Relaxed structures from a DFT study of these cases:
- an O vacancy with 2 N in place of 2 O beside it near the interface of amorphous Al2O3 on amorphous InGaZnO4
- an O vacancy near the interface of amorphous Al2O3 on amorphous InGaZnO4

They can include metastable forms and reference structures, such as a clean host or a free molecule. Learned potentials proposed many of the starting structures, and made any amorphous part.

A periodic cell (Al52Ga20In20N2O155Zn20, charge +4), relaxed in HSE06:
269
Lattice="11 0 0 0 11 0 0 0 25.6374" pbc="T T T"
O 7.552 9.48 0.246
O 0.229 9.917 0.173
O 5.502 7.172 0.335
Ga 8.236 3.697 0.384
In 2.546 3.956 0.507
Zn 6.926 0.239 0.741
Zn 3.558 0.562 0.679
O 8.883 5.314 1.029
Ga 5.647 5.351 1.013
In 3.486 7.523 1.094
O 1.334 7.729 1.109
In 9.392 9.095 1.065
O 6.012 3.28 1.174
In 10.895 6.127 1.159
O 3.805 5.392 1.303
O 3.104 2.234 1.636
O 9.111 2.643 1.63
Zn 0.01 2.874 1.639
O 3.308 9.834 1.585
O 0.415 0.938 1.702
Zn 1.426 9.703 1.794
O 0.897 4.493 2.169
O 5.786 0.348 2.356
O 8.747 10.623 2.432
O 9.633 7.531 2.495
Ga 5.805 2.172 2.577
O 6.338 5.686 2.776
Zn 8.375 5.85 2.886
Ga 10.323 0.326 3.043
O 4.287 7.742 3.05
Ga 2.85 2.065 3.437
O 0.358 9.752 3.446
Zn 8.858 2.904 3.529
In 4.223 9.929 3.474
O 1.053 6.744 3.682
O 7.153 2.126 3.832
O 4.594 2.749 3.867
Zn 4.97 4.767 3.912
Ga 10.729 7.996 3.923
Ga 1.347 4.912 3.955
In 7.325 10.973 4.137
O 2.889 0.411 4.169
O 9.283 4.628 4.201
O 1.63 3.057 4.326
Zn 2.862 7.167 4.254
In 5.984 7.41 4.306
O 10.12 1.499 4.441
O 5.965 9.464 4.446
O 3.203 5.241 4.571
O 7.878 7.006 4.96
Zn 1.548 10.223 4.995
O 2.93 8.885 5.099
O 8.733 10.129 5.438
Ga 5.712 2.513 5.481
O 6.14 4.327 5.481
Zn 0.166 2.993 5.642
O 10.64 8.192 5.714
O 0.861 4.958 5.889
In 8.226 5.116 5.874
O 6.56 0.982 5.955
O 5.035 6.907 6.141
In 9.769 0.582 6.41
In 2.807 4.153 6.396
In 8.655 8.319 6.531
O 4.157 2.458 6.602
Zn 0.276 6.607 6.678
O 0.801 10.799 6.709
In 3.825 8.375 6.901
O 9.784 2.627 7.005
Zn 2.771 0.998 7.059
O 1.543 2.602 7.161
Zn 5.63 5.436 7.343
O 9.372 6.396 7.287
O 4.132 10.473 7.321
O 1.722 7.737 7.606
O 7.436 4.503 7.704
In 6.309 10.914 7.668
O 7.047 8.924 7.766
Ga 0.799 9.341 7.866
O 8.409 0.503 8.077
O 3.974 4.594 8.12
In 8.088 2.631 8.366
O 6.083 1.997 8.65
Ga 4.377 2.754 8.562
O 10.099 9.086 8.575
In 0.278 3.078 8.732
Zn 8.546 5.631 8.899
O 4.169 8.367 8.976
O 3.282 1.239 9.12
Ga 3.844 10.268 9.227
O 5.94 6.091 9.307
O 1.928 9.824 9.332
O 9.469 3.933 9.485
In 6.265 8.157 9.502
O 10.912 1.256 9.649
Zn 2.268 7.691 9.597
O 5.645 10.517 9.831
In 9.349 10.973 9.839
Zn 1.605 0.578 10.086
O 1.663 3.898 10.061
Ga 10.006 7.95 10.116
Ga 4.553 5.298 10.199
O 8.379 7.069 10.216
O 4.478 3.434 10.411
O 0.512 6.981 10.409
Zn 6.139 1.492 10.552
O 8.142 1.61 10.568
O 3.186 6.474 10.846
Ga 2.846 2.977 11.22
O 9.899 9.495 11.177
In 9.158 3.171 11.424
In 1.253 5.367 11.549
O 6.075 8.304 11.6
O 3.556 9.351 11.632
O 2.193 1.341 11.747
Zn 7.242 6.28 11.699
O 5.338 5.803 12.025
Ga 4.416 7.502 11.992
Zn 5.419 10.23 11.96
O 5.34 1.241 12.241
O 10.932 3.562 12.246
O 8.063 4.637 12.374
O 2.797 4.176 12.618
Ga 10.251 9.488 12.979
Ga 2.504 9.197 13.102
O 10.559 0.309 13.32
Ga 1.272 1.11 13.269
Zn 4.501 4.603 13.322
O 0.794 8.452 13.432
O 0.587 5.662 13.589
O 3.691 7.863 13.707
Ga 6.113 1.721 13.819
O 7.941 2.156 13.8
O 8.868 8.658 13.76
Al 0.148 3.986 13.938
O 6.325 10.54 13.919
Al 7.834 4.034 14.014
O 2.171 10.704 14.106
O 5.964 3.709 14.255
O 1.029 2.489 14.408
Al 0.697 7.06 14.606
O 9.583 3.807 14.827
Ga 7.68 9.526 14.758
In 9.509 1.261 14.894
O 7.508 5.589 14.962
Al 5.197 10.408 15.288
O 5.122 1.216 15.402
O 4.38 5.821 15.396
Al 3.76 7.55 15.483
O 2.122 6.798 15.614
O 10.363 7.188 15.726
O 6.078 8.791 15.665
O 3.721 9.514 15.738
Al 5.948 5.147 15.82
Al 2.138 10.406 15.893
O 3.172 3.425 15.95
Al 8.8 6.314 15.987
N 8.772 10.518 16.021
Al 2.598 5.107 16.139
Al 1.502 2.558 16.176
O 0.801 4.305 16.211
O 0.636 9.57 16.429
O 2.317 1.026 16.461
Al 4.567 2.508 16.536
Al 9.901 8.917 16.504
O 10.679 1.927 16.555
O 8.344 7.936 16.576
Al 10.087 3.662 16.661
O 5.811 3.751 16.923
O 7.939 2.267 16.99
Al 6.674 7.886 17.023
O 8.831 4.89 17.084
O 6.514 6.174 17.303
Al 8.244 0.643 17.402
O 4.032 7.658 17.409
O 5.611 10.492 17.387
Al 7.418 3.775 17.686
O 2.677 5.259 17.92
O 2.698 10.157 17.893
Al 4.162 9.297 17.963
O 4.271 1.749 18.132
N 6.581 10.69 18.131
O 1.535 2.61 18.191
Al 1.048 9.49 18.244
Al 2.526 1.004 18.318
O 10.021 3.343 18.503
O 10.213 8.966 18.494
Al 2.899 6.862 18.551
O 1.406 7.79 18.595
Al 10.796 1.769 18.709
Al 1.376 4.321 18.71
O 6.615 8.278 18.706
O 0.806 0.205 18.844
O 9.29 0.633 18.78
O 0.11 5.532 18.868
Al 7.162 6.471 19.07
O 8.921 6.641 19.205
Al 10.688 7.23 19.227
O 7.475 4.515 19.305
Al 9.431 4.863 19.288
O 4.505 9.402 19.682
Al 9.474 10.141 19.688
Al 4.754 1.589 19.82
Al 6.31 9.661 19.911
O 3.152 0.786 20.143
O 3.538 6.678 20.182
O 1.955 4.203 20.414
O 6.011 6.251 20.385
O 7.994 9.804 20.441
O 5.949 0.448 20.467
O 0.38 1.916 20.496
O 5.795 2.833 20.55
Al 0.907 0.197 20.737
O 1.795 9.584 20.665
Al 6.098 4.553 20.887
O 9.742 4.653 21.01
O 10.994 7.362 20.959
Al 3.483 10.092 21.029
O 10.357 10.403 21.125
Al 2.918 5.427 21.249
Al 4.941 7.428 21.247
Al 1.264 2.98 21.522
O 6.139 8.745 21.524
Al 6.676 1.63 21.762
O 4.349 4.546 21.81
Al 1.485 8.111 21.769
Al 10.989 5.739 21.88
O 3.482 8.466 22.011
O 8.25 2.38 22.242
O 1.752 6.312 22.207
Al 7.601 9.552 22.152
O 7.126 4.842 22.348
O 1.059 0.338 22.511
O 2.651 2.422 22.525
Al 8.813 4.234 22.47
O 3.92 10.958 22.639
O 0.477 4.022 22.666
O 6.987 0.088 22.864
Al 10.57 10.229 22.91
Al 4.128 3.249 22.971
O 5.037 6.76 23.025
O 9.04 9.072 23.039
O 5.557 2.198 23.107
O 9.697 5.934 23.11
Al 2.495 0.808 23.285
O 0.679 8.799 23.26
Al 5.379 0.012 23.694
Al 6.45 5.855 23.651
Al 4.081 8.149 23.652
Al 9.217 7.453 23.805
Al 8.748 1.789 23.862
O 10.017 0.574 24.133
O 7.481 7.229 24.134
O 9.322 3.554 24.198
O 5.343 9.279 24.227
Al 0.097 3.936 24.356
O 4.065 3.439 24.707
O 2.781 8.067 24.76
O 2.169 0.51 24.939
Al 5.734 2.679 25.045
O 6.501 4.675 24.99
Al 0.983 8.377 25.014
O 7.516 2.006 25.14
O 0.977 5.158 25.224
O 10.208 7.65 25.248
Al 6.509 8.319 25.161
O 5.23 0.853 25.263
O 0.609 2.572 25.33
Al 0.46 0.747 25.48

A periodic cell (Al52Ga20In20N2O155Zn20, charge +4, net moment 2 μB), relaxed in HSE06:
269
Lattice="11 0 0 0 11 0 0 0 25.6374" pbc="T T T"
O 0.229 9.919 0.197
O 5.5 7.154 0.338
O 7.552 9.477 0.254
Ga 8.233 3.731 0.361
In 2.545 3.945 0.499
Zn 6.946 0.25 0.746
Zn 3.56 0.55 0.688
Ga 5.643 5.332 1.022
O 8.89 5.336 1.035
In 3.483 7.507 1.113
O 1.332 7.728 1.131
In 9.392 9.095 1.077
O 5.976 3.274 1.168
In 10.9 6.128 1.171
O 3.8 5.379 1.308
O 3.1 2.228 1.632
O 9.088 2.665 1.615
Zn 10.989 2.883 1.639
O 3.308 9.825 1.592
O 0.402 0.953 1.714
Zn 1.429 9.696 1.812
O 0.895 4.49 2.172
O 5.784 0.343 2.35
O 8.744 10.633 2.432
O 9.631 7.538 2.508
Ga 5.792 2.166 2.573
O 6.337 5.674 2.781
Zn 8.377 5.853 2.895
Ga 10.321 0.327 3.055
O 4.288 7.731 3.059
Ga 2.845 2.06 3.433
Zn 8.842 2.904 3.518
O 0.354 9.754 3.456
In 4.226 9.921 3.478
O 1.051 6.739 3.69
O 7.141 2.124 3.83
O 4.587 2.744 3.868
Zn 4.965 4.76 3.917
Ga 10.73 7.995 3.933
Ga 1.341 4.904 3.958
In 7.327 10.97 4.139
O 2.89 0.405 4.165
O 9.283 4.619 4.202
O 1.626 3.048 4.328
Zn 2.861 7.158 4.265
In 5.989 7.402 4.309
O 10.106 1.502 4.448
O 5.971 9.456 4.442
O 3.197 5.232 4.574
O 7.883 6.996 4.963
Zn 1.553 10.22 4.998
O 2.932 8.879 5.102
O 8.739 10.121 5.437
Ga 5.713 2.502 5.478
O 6.136 4.319 5.485
Zn 0.157 2.982 5.641
O 10.647 8.186 5.724
O 0.853 4.943 5.889
In 8.228 5.105 5.877
O 6.564 0.973 5.956
O 5.031 6.893 6.133
In 9.767 0.572 6.419
In 2.801 4.135 6.39
In 8.663 8.313 6.54
O 4.156 2.442 6.597
Zn 0.274 6.59 6.68
O 0.805 10.792 6.71
In 3.827 8.359 6.904
O 9.783 2.615 7.019
Zn 2.771 0.981 7.056
O 1.541 2.59 7.163
Zn 5.626 5.417 7.332
O 9.37 6.38 7.289
O 4.138 10.453 7.321
O 1.725 7.716 7.602
O 7.437 4.479 7.703
In 6.306 10.902 7.668
O 7.041 8.912 7.759
Ga 0.799 9.321 7.851
O 8.406 0.488 8.085
O 3.966 4.577 8.116
In 8.09 2.618 8.384
O 10.094 9.059 8.542
Ga 4.374 2.736 8.556
O 6.081 1.984 8.651
In 0.274 3.071 8.73
Zn 8.534 5.61 8.896
O 4.167 8.347 8.979
O 3.283 1.218 9.101
Ga 3.844 10.244 9.229
O 5.93 6.078 9.282
O 1.922 9.804 9.325
O 9.475 3.931 9.502
In 6.269 8.139 9.498
O 10.91 1.246 9.647
Zn 2.253 7.661 9.591
O 5.646 10.501 9.833
In 9.344 10.972 9.851
Zn 1.609 0.571 10.055
O 1.635 3.891 10.084
Ga 9.993 7.921 10.077
Ga 4.541 5.287 10.17
O 8.359 7.053 10.199
O 4.465 3.426 10.403
O 0.494 6.955 10.405
Zn 6.142 1.486 10.551
O 8.147 1.625 10.57
O 3.171 6.447 10.835
O 9.861 9.455 11.142
Ga 2.843 2.983 11.222
In 9.175 3.18 11.447
In 1.215 5.344 11.579
O 6.072 8.276 11.598
O 3.563 9.341 11.624
O 2.221 1.332 11.713
Zn 7.236 6.279 11.704
Zn 5.41 10.218 11.949
O 5.332 5.776 12.001
Ga 4.406 7.473 11.972
O 5.324 1.244 12.228
O 10.93 3.536 12.336
O 8.075 4.652 12.393
O 2.774 4.148 12.65
Ga 10.248 9.452 12.933
Ga 2.51 9.173 13.094
O 10.567 0.283 13.175
Ga 1.281 1.083 13.208
Zn 4.493 4.592 13.307
O 0.789 8.44 13.406
O 0.547 5.66 13.599
O 3.644 7.787 13.668
Ga 6.121 1.679 13.805
O 7.931 2.149 13.772
O 8.863 8.666 13.751
O 6.322 10.564 13.906
Al 7.835 4.026 14.021
Al 0.167 3.982 14.054
O 2.157 10.693 14.072
O 5.971 3.742 14.268
O 0.92 2.356 14.438
Al 0.688 7.067 14.594
In 9.623 1.292 14.749
Ga 7.704 9.582 14.737
O 9.545 3.734 14.856
O 7.555 5.576 15.016
Al 5.199 10.382 15.295
O 5.144 1.213 15.404
O 4.379 5.829 15.399
Al 3.733 7.539 15.468
O 2.1 6.782 15.609
O 6.13 8.798 15.62
O 3.714 9.466 15.622
O 10.367 7.238 15.721
Al 5.943 5.146 15.768
O 3.157 3.415 15.916
Al 2.182 10.395 15.856
N 8.842 10.602 15.947
Al 8.824 6.363 16.04
O 0.758 4.252 16.065
Al 2.544 5.082 16.129
Al 1.495 2.516 16.192
O 2.365 1.004 16.45
O 0.677 9.589 16.421
Al 4.555 2.512 16.52
Al 9.931 8.968 16.495
O 10.664 1.861 16.625
O 8.376 7.995 16.626
Al 9.947 3.554 16.687
O 5.818 3.759 16.902
O 8.183 2.505 17.031
Al 6.695 7.941 17.014
O 8.897 4.968 17.177
Al 8.438 0.806 17.299
O 6.544 6.208 17.32
O 4 7.655 17.413
O 5.542 10.532 17.38
Al 7.384 3.931 17.681
N 6.577 0.082 17.819
O 2.544 5.238 17.903
O 2.792 10.137 17.89
O 4.285 1.806 18.136
Al 4.243 9.242 18.084
O 1.587 2.59 18.16
Al 1.099 9.517 18.218
Al 2.589 0.994 18.313
O 10.286 3.456 18.538
Al 2.836 6.837 18.529
O 10.221 9.034 18.487
O 1.402 7.841 18.625
Al 10.882 1.771 18.697
Al 1.194 4.296 18.707
O 6.515 8.388 18.683
O 0.865 0.199 18.847
O 9.313 0.698 18.787
O 0.082 5.67 18.883
Al 7.132 6.536 19.094
O 7.479 4.565 19.321
Al 9.434 4.965 19.258
O 8.874 6.744 19.255
Al 10.665 7.333 19.267
Al 9.454 10.189 19.683
Al 4.809 1.57 19.795
O 4.5 9.343 19.806
Al 6.287 9.611 20.041
O 3.213 0.769 20.139
O 3.505 6.668 20.162
O 5.978 0.402 20.447
O 1.864 4.209 20.4
O 5.979 6.265 20.386
O 7.992 9.779 20.449
O 0.398 1.898 20.488
O 5.848 2.81 20.543
Al 0.9 0.186 20.747
O 1.797 9.595 20.719
Al 6.1 4.552 20.878
O 9.721 4.687 20.984
O 10.975 7.408 21.002
Al 3.466 10.106 21.083
O 10.338 10.421 21.131
Al 2.883 5.403 21.203
Al 4.898 7.418 21.267
Al 1.242 2.976 21.529
O 6.172 8.688 21.597
Al 6.692 1.614 21.765
O 4.329 4.522 21.751
Al 1.489 8.107 21.8
Al 10.975 5.748 21.863
O 3.477 8.446 22.053
O 1.739 6.292 22.195
Al 7.632 9.535 22.187
O 8.266 2.369 22.252
O 7.124 4.837 22.343
O 1.051 0.357 22.522
O 2.638 2.435 22.531
Al 8.821 4.233 22.457
O 0.418 4 22.662
O 3.91 10.961 22.669
O 6.983 0.069 22.869
Al 10.58 10.235 22.923
Al 4.132 3.25 22.952
O 5.025 6.721 23.043
O 5.561 2.197 23.095
O 9.695 5.927 23.114
O 9.066 9.069 23.065
Al 2.485 0.825 23.304
O 0.697 8.815 23.287
Al 6.463 5.848 23.658
Al 4.084 8.111 23.687
Al 5.377 10.989 23.709
Al 9.225 7.443 23.82
Al 8.752 1.793 23.881
O 7.484 7.23 24.138
O 10.017 0.573 24.151
O 9.306 3.562 24.217
O 5.335 9.261 24.247
Al 0.085 3.942 24.362
O 4.075 3.452 24.688
O 2.777 8.042 24.784
O 2.161 0.513 24.954
Al 5.729 2.663 25.04
O 6.54 4.67 25.004
Al 0.984 8.379 25.036
O 7.507 1.99 25.144
O 0.978 5.158 25.224
Al 6.511 8.309 25.178
O 5.22 0.848 25.262
O 0.603 2.577 25.333
O 10.216 7.647 25.26
Al 0.454 0.75 25.498

A periodic cell (Al52Ga20In20O158Zn20), relaxed in r2SCAN:
270
Lattice="11 0 0 0 11 0 0 0 25.6374" pbc="T T T"
O 0.278 9.915 0.23
Ga 8.305 3.715 0.28
O 7.566 9.48 0.283
O 5.582 7.155 0.409
In 2.551 3.943 0.464
Zn 6.898 0.255 0.678
Zn 3.553 0.55 0.668
Ga 5.672 5.31 1.023
O 8.901 5.325 1.041
In 3.537 7.507 1.091
O 1.375 7.717 1.119
In 9.424 9.096 1.069
O 5.896 3.276 1.169
In 10.912 6.135 1.155
O 3.818 5.376 1.302
O 3.098 2.224 1.629
O 9.1 2.663 1.609
Zn 0 2.885 1.646
O 3.345 9.816 1.578
O 0.417 0.96 1.736
Zn 1.468 9.666 1.831
O 0.901 4.487 2.185
O 5.812 0.314 2.35
O 9.647 7.519 2.531
O 8.809 10.595 2.485
Ga 5.817 2.147 2.564
O 6.376 5.628 2.806
Zn 8.418 5.798 2.918
Ga 10.382 0.306 3.097
O 4.324 7.714 3.065
Ga 2.854 2.045 3.428
Zn 8.874 2.887 3.51
O 0.409 9.725 3.492
In 4.279 9.901 3.472
O 1.086 6.74 3.703
O 7.177 2.1 3.812
O 4.607 2.706 3.876
Zn 5.003 4.721 3.944
Ga 1.349 4.895 3.965
Ga 10.743 7.974 3.967
O 2.899 0.372 4.126
In 7.389 10.94 4.141
O 9.332 4.584 4.235
Zn 2.905 7.136 4.28
In 6.037 7.349 4.313
O 1.645 3.026 4.358
O 10.124 1.483 4.485
O 6.029 9.414 4.453
O 3.221 5.204 4.551
O 7.921 6.923 5.026
Zn 1.612 10.198 5.034
O 2.983 8.855 5.119
Ga 5.717 2.449 5.5
O 6.182 4.257 5.499
O 8.771 10.082 5.494
Zn 0.142 2.972 5.673
O 10.652 8.13 5.765
O 6.59 0.919 5.942
O 0.858 4.931 5.888
In 8.282 5.012 5.962
O 5.046 6.848 6.13
In 2.803 4.068 6.376
In 9.78 0.569 6.489
O 4.146 2.347 6.583
In 8.675 8.257 6.61
Zn 0.296 6.554 6.743
O 0.836 10.764 6.727
In 3.876 8.324 6.946
O 9.723 2.652 7.017
Zn 2.734 0.959 7.12
O 1.496 2.55 7.182
O 4.135 10.428 7.314
Zn 5.649 5.425 7.384
O 9.413 6.312 7.394
O 1.747 7.713 7.614
In 6.354 10.844 7.672
O 7.42 4.453 7.787
O 7.039 8.831 7.811
Ga 0.82 9.324 7.913
O 4.003 4.53 8.018
O 8.438 0.433 8.14
In 8.085 2.571 8.505
O 6.078 1.898 8.649
Ga 4.415 2.742 8.557
O 10.119 9.06 8.626
In 0.257 3.062 8.824
Zn 8.535 5.529 9.029
O 3.323 1.201 9.136
O 4.193 8.355 9.053
Ga 3.874 10.254 9.224
O 5.932 6.134 9.276
O 1.955 9.793 9.363
O 10.956 1.118 9.537
O 9.431 3.812 9.636
Zn 2.274 7.63 9.588
In 6.306 8.169 9.676
O 5.695 10.417 9.807
O 1.735 3.906 9.997
In 9.362 10.923 9.98
Ga 10.002 7.909 10.144
Zn 1.644 0.532 10.168
O 8.334 7.077 10.232
O 4.565 3.438 10.378
Ga 4.721 5.302 10.371
O 0.512 6.938 10.371
Zn 6.112 1.282 10.564
O 8.071 1.496 10.589
O 3.226 6.436 10.772
Ga 2.91 3.008 11.193
O 9.792 9.382 11.308
In 1.269 5.356 11.586
O 2.196 1.416 11.742
In 9.19 2.833 11.722
O 3.397 9.381 11.856
O 5.466 5.946 12.031
Zn 7.552 6.282 11.981
Ga 4.246 7.532 11.993
O 5.915 8.507 11.95
O 10.973 3.701 12.159
O 5.238 1.246 12.253
O 8.16 4.538 12.402
Zn 5.013 10.35 12.414
O 2.885 4.257 12.515
O 10.168 1.127 12.818
Ga 0.993 1.291 13.125
Ga 9.829 8.933 13.109
O 8.323 7.759 13.203
O 0.58 8.267 13.423
Ga 2.311 9.132 13.36
Zn 4.366 4.924 13.467
O 3.296 7.351 13.527
Ga 5.948 2.061 13.709
O 0.634 5.592 13.653
O 7.81 2.2 13.788
Ga 6.715 8.445 13.772
Al 0.035 3.986 13.909
O 5.901 3.865 14.013
O 1.552 10.765 13.972
Al 7.786 4.073 14.066
O 6.27 10.203 14.057
O 1.054 2.63 14.36
O 9.526 9.93 14.598
Al 0.686 6.968 14.659
In 9.321 1.061 14.816
O 9.51 3.848 14.835
O 7.499 5.587 15.039
O 3.148 9.236 15.12
O 5.772 7.618 15.222
O 5.336 1.461 15.391
O 4.17 5.709 15.381
Al 3.683 7.516 15.356
O 10.234 7.222 15.604
Al 1.99 10.433 15.725
Al 6.199 10.933 15.668
Al 5.87 5.684 15.849
O 2.012 6.774 15.753
O 3.104 3.428 15.896
Al 1.438 2.547 16.131
Al 8.671 6.484 16.069
Al 9.868 8.963 16.06
O 7.843 0.282 16.224
Al 2.519 5.084 16.176
O 2.276 1.019 16.333
O 10.573 1.878 16.441
O 0.736 4.281 16.403
O 8.223 8.244 16.366
O 0.497 9.639 16.413
Al 4.613 2.747 16.466
Al 9.876 3.578 16.68
O 5.779 4.087 16.793
O 5.55 9.757 16.785
Al 6.54 8.233 16.936
O 8.106 2.764 17.193
O 8.942 5.121 17.191
O 4.014 7.678 17.337
O 6.681 6.399 17.371
Al 7.327 4.265 17.623
O 2.74 10.15 17.683
Al 7.906 1.124 17.783
O 2.634 5.257 17.946
Al 4.233 9.337 17.88
O 4.303 1.908 17.975
O 1.557 2.55 18.133
Al 1.021 9.547 18.136
Al 2.642 1.038 18.196
O 10.29 3.475 18.531
Al 1.152 4.329 18.519
Al 2.868 6.903 18.475
O 1.444 7.916 18.637
O 10.231 9.058 18.599
O 6.497 0.525 18.666
O 9.341 0.779 18.747
Al 10.896 1.783 18.686
O 6.786 8.515 18.709
O 0.88 0.195 18.851
O 0.105 5.734 18.863
Al 7.225 6.815 19.133
Al 9.465 5.015 19.237
O 7.514 4.661 19.328
O 8.951 6.808 19.347
Al 10.715 7.404 19.289
Al 5.113 1.445 19.516
O 4.588 9.436 19.617
Al 9.483 10.271 19.658
Al 6.369 9.934 19.821
O 3.354 0.825 19.95
O 3.562 6.743 20.109
O 1.84 4.268 20.334
O 5.986 2.79 20.443
O 6.045 6.337 20.361
O 0.414 1.897 20.491
O 8 10.148 20.513
Al 0.95 0.191 20.736
Al 6.217 4.578 20.741
O 1.973 9.716 20.801
O 5.662 0.351 20.953
O 9.786 4.698 20.972
O 0.095 7.437 21.025
Al 3.699 10.306 20.98
Al 2.945 5.427 21.088
O 10.412 10.376 21.112
Al 4.98 7.525 21.17
Al 1.28 3.019 21.454
O 6.251 8.768 21.516
O 4.387 4.525 21.651
Al 6.637 1.679 21.766
Al 0.074 5.763 21.839
Al 1.637 8.164 21.764
O 3.604 8.481 22.007
O 8.272 2.355 22.225
O 1.862 6.304 22.187
Al 7.636 9.639 22.153
O 7.188 4.834 22.291
Al 8.873 4.186 22.41
O 2.658 2.44 22.484
O 1 0.418 22.556
O 0.473 3.998 22.655
O 3.87 10.964 22.771
Al 4.137 3.291 22.877
Al 10.609 10.223 22.888
O 5.107 6.732 23.048
O 9.075 9.069 23.025
O 7.133 0.155 23.083
O 5.593 2.29 23.12
O 9.792 5.928 23.119
Al 2.46 0.85 23.305
O 0.76 8.831 23.285
Al 6.523 5.827 23.602
Al 4.145 8.117 23.633
Al 5.392 10.991 23.695
Al 8.616 1.613 23.821
Al 9.272 7.448 23.774
O 9.986 0.523 24.197
O 9.304 3.531 24.196
O 7.551 7.185 24.171
Al 0.077 3.938 24.332
O 5.395 9.258 24.25
O 4.05 3.492 24.642
O 2.843 8.05 24.765
O 2.144 0.548 24.973
Al 5.715 2.71 25.012
O 6.556 4.646 24.983
Al 1.038 8.387 25.013
O 7.494 1.998 25.178
O 0.973 5.16 25.217
O 10.245 7.663 25.249
Al 6.564 8.285 25.167
O 5.207 0.868 25.254
O 0.592 2.589 25.349
Al 0.432 0.752 25.493
